Relaxed surfaces of KAgSe2 (P4/mbm)

Miller indices refer to the conventional cell with roughly a = 7.7 Å, c = 3.7 Å. A slab's termination, or an adsorbate's site, needn't be the most stable one. Unless it was free, the lattice is the bulk crystal's, which may come from another functional.

A (201) slab (8 Ag, 8 K and 16 Se atoms), relaxed in r2SCAN+rVV10 with the first 16 atoms held:
32
Lattice="7.6172 0 0 0 10.6357 0 0 0 24.5349" pbc="T T F"
Se 6.43 0.307 10.438
Se 4.996 5.625 10.438
Ag 0 2.453 10.938
K 3.809 2.453 10.938
K 0 7.77 10.938
Ag 3.809 7.77 10.938
Se 1.187 4.598 11.439
Se 2.621 9.916 11.439
Se 6.43 2.897 13.096
Se 4.996 8.215 13.096
Ag 0 5.043 13.596
K 3.809 5.043 13.596
K 0 10.361 13.596
Ag 3.809 10.361 13.596
Se 2.621 1.87 14.097
Se 1.187 7.188 14.097
Se 2.614 2.932 7.188
Se 1.194 8.25 7.188
K 0.042 5.113 8.156
K 3.767 10.431 8.156
Se 0.976 1.845 8.622
Ag 3.632 4.612 8.62
Se 2.833 7.163 8.622
Ag 0.177 9.93 8.62
Se 4.785 0.333 15.912
Ag 3.985 2.883 15.915
Se 6.641 5.651 15.912
Ag 7.441 8.201 15.915
K 7.575 2.382 16.379
K 3.85 7.7 16.379
Se 5.003 4.563 17.346
Se 6.423 9.881 17.346

A (100) slab (4 Ag, 4 K and 8 Se atoms), relaxed in r2SCAN+rVV10:
16
Lattice="3.7113 0 0 0 7.6172 0 0 0 29.3604" pbc="T T F"
Se 1.856 5.101 7.758
Ag 0 3.903 8.908
K 0 7.601 9.088
Se 1.856 2.634 10.019
Se 1.856 6.405 11.625
K 0 3.729 12.707
Ag 0 7.568 12.841
Se 1.856 1.146 14.02
Se 1.856 4.954 15.34
Ag 0 3.759 16.52
K 0 7.537 16.653
Se 1.856 2.596 17.735
Se 1.856 6.443 19.341
K 0 3.792 20.272
Ag 0 0.095 20.452
Se 1.856 1.292 21.603

A (401) slab (14 Ag, 14 K and 28 Se atoms), relaxed in r2SCAN+rVV10 with the first 28 atoms held:
56
Lattice="7.6172 0 0 0 16.6855 0 0 0 27.8384" pbc="T T F"
K 0 3.127 11.378
Ag 3.809 3.127 11.378
Ag 0 11.469 11.378
K 3.809 11.469 11.378
Se 4.996 0.934 11.587
Se 6.43 9.276 11.587
Se 1.187 0.279 12.863
Se 2.621 8.622 12.863
K 0 6.429 13.072
Ag 3.809 6.429 13.072
Ag 0 14.771 13.072
K 3.809 14.771 13.072
Se 4.996 4.236 13.281
Se 6.43 12.578 13.281
Se 1.187 3.581 14.557
Se 2.621 11.924 14.557
Ag 0 1.388 14.766
K 3.809 1.388 14.766
K 0 9.731 14.766
Ag 3.809 9.731 14.766
Se 4.996 7.538 14.976
Se 6.43 15.88 14.976
Se 1.187 6.883 16.251
Se 2.621 15.226 16.251
Ag 0 4.69 16.461
K 3.809 4.69 16.461
K 0 13.033 16.461
Ag 3.809 13.033 16.461
Se 2.363 15.931 7.688
K 7.405 13.319 7.899
Se 2.815 11.328 8.25
Ag 2.891 13.791 8.927
Se 0.816 10.426 9.149
K 4.127 8.414 9.374
Se 2.611 2.049 9.465
Ag 3.797 16.577 9.644
K 0.018 16.57 9.814
Se 1.19 5.889 9.903
Se 5.192 14.488 9.987
Ag 0.97 8.289 10.612
Se 3.331 5.497 10.76
Se 1.197 13.644 11.122
Se 5.006 10.858 16.716
Se 7.14 2.319 17.079
Ag 4.779 16.214 17.227
Se 4.999 1.927 17.936
Se 1.384 10.014 17.851
K 3.827 7.932 18.024
Ag 7.606 7.925 18.194
Se 6.42 5.768 18.374
K 0.318 16.088 18.464
Se 4.624 14.076 18.689
Ag 6.7 10.712 18.911
Se 6.624 13.174 19.588
K 3.596 11.183 19.94
Se 6.171 8.572 20.15
